Relaxed surfaces of InNi (P6/mmm)

Miller indices refer to the conventional cell with roughly a = 5.2 Å, c = 4.3 Å. A slab's termination, or an adsorbate's site, needn't be the most stable one. Unless it was free, the lattice is the bulk crystal's, which may come from another functional.

A (10-10) slab (12 In and 12 Ni atoms), relaxed in RPBE:
24
Lattice="5.335 0 0 0 8.8714 0 0 0 23.5805" pbc="T T F"
In 0 0 7.066
Ni 2.668 0 7.403
In 2.668 2.348 8.584
In 2.668 6.523 8.584
Ni 1.314 0 9.42
Ni 4.021 0 9.42
Ni 1.387 4.436 9.643
Ni 3.948 4.436 9.643
In 0 2.217 10.203
In 0 6.654 10.203
In 2.668 0 11.667
Ni 0 0 11.774
Ni 0 4.436 11.806
In 2.668 4.436 11.913
In 0 2.219 13.378
In 0 6.653 13.378
Ni 1.387 0 13.938
Ni 3.948 0 13.938
Ni 1.314 4.436 14.16
Ni 4.021 4.436 14.16
In 2.668 2.087 14.997
In 2.668 6.784 14.997
Ni 2.668 4.436 16.178
In 0 4.436 16.515

A (10-10) slab with H added as an adsorbate (1 H, 12 In and 12 Ni atoms), relaxed in RPBE with the first 14 atoms held:
25
Lattice="5.335 0 0 0 8.8714 0 0 0 23.5805" pbc="T T F"
In 0 0 5.816
Ni 2.668 0 6.153
In 2.668 2.348 7.334
In 2.668 6.523 7.334
Ni 1.314 0 8.17
Ni 4.021 0 8.17
Ni 1.387 4.436 8.393
Ni 3.948 4.436 8.393
In 0 2.217 8.953
In 0 6.654 8.953
In 2.668 0 10.417
Ni 0 0 10.524
Ni 0 4.436 10.556
In 2.668 4.436 10.663
In 0 2.232 12.078
In 0 6.64 12.078
Ni 1.344 0 12.785
Ni 3.991 0 12.785
Ni 1.317 4.436 12.913
Ni 4.018 4.436 12.913
H 0 0 13.73
In 2.668 2.084 13.764
In 2.668 6.788 13.764
Ni 2.668 4.436 14.931
In 0 4.436 15.253

A (10-10) slab with H added as an adsorbate (1 H, 12 In and 12 Ni atoms), relaxed in RPBE with the first 14 atoms held:
25
Lattice="5.335 0 0 0 8.8714 0 0 0 23.5805" pbc="T T F"
In 0 0 5.816
Ni 2.668 0 6.153
In 2.668 2.348 7.334
In 2.668 6.523 7.334
Ni 1.314 0 8.17
Ni 4.021 0 8.17
Ni 1.387 4.436 8.393
Ni 3.948 4.436 8.393
In 0 2.217 8.953
In 0 6.654 8.953
In 2.668 0 10.417
Ni 0 0 10.524
Ni 0 4.436 10.556
In 2.668 4.436 10.663
In 0.002 2.217 12.121
In 0.002 6.654 12.121
Ni 1.392 0 12.689
Ni 3.947 0 12.69
Ni 1.314 4.435 12.933
Ni 4.029 4.436 12.894
In 2.669 2.12 13.715
In 2.669 6.752 13.716
Ni 2.669 4.437 14.998
In 5.323 4.433 15.296
H 3.26 4.437 16.426
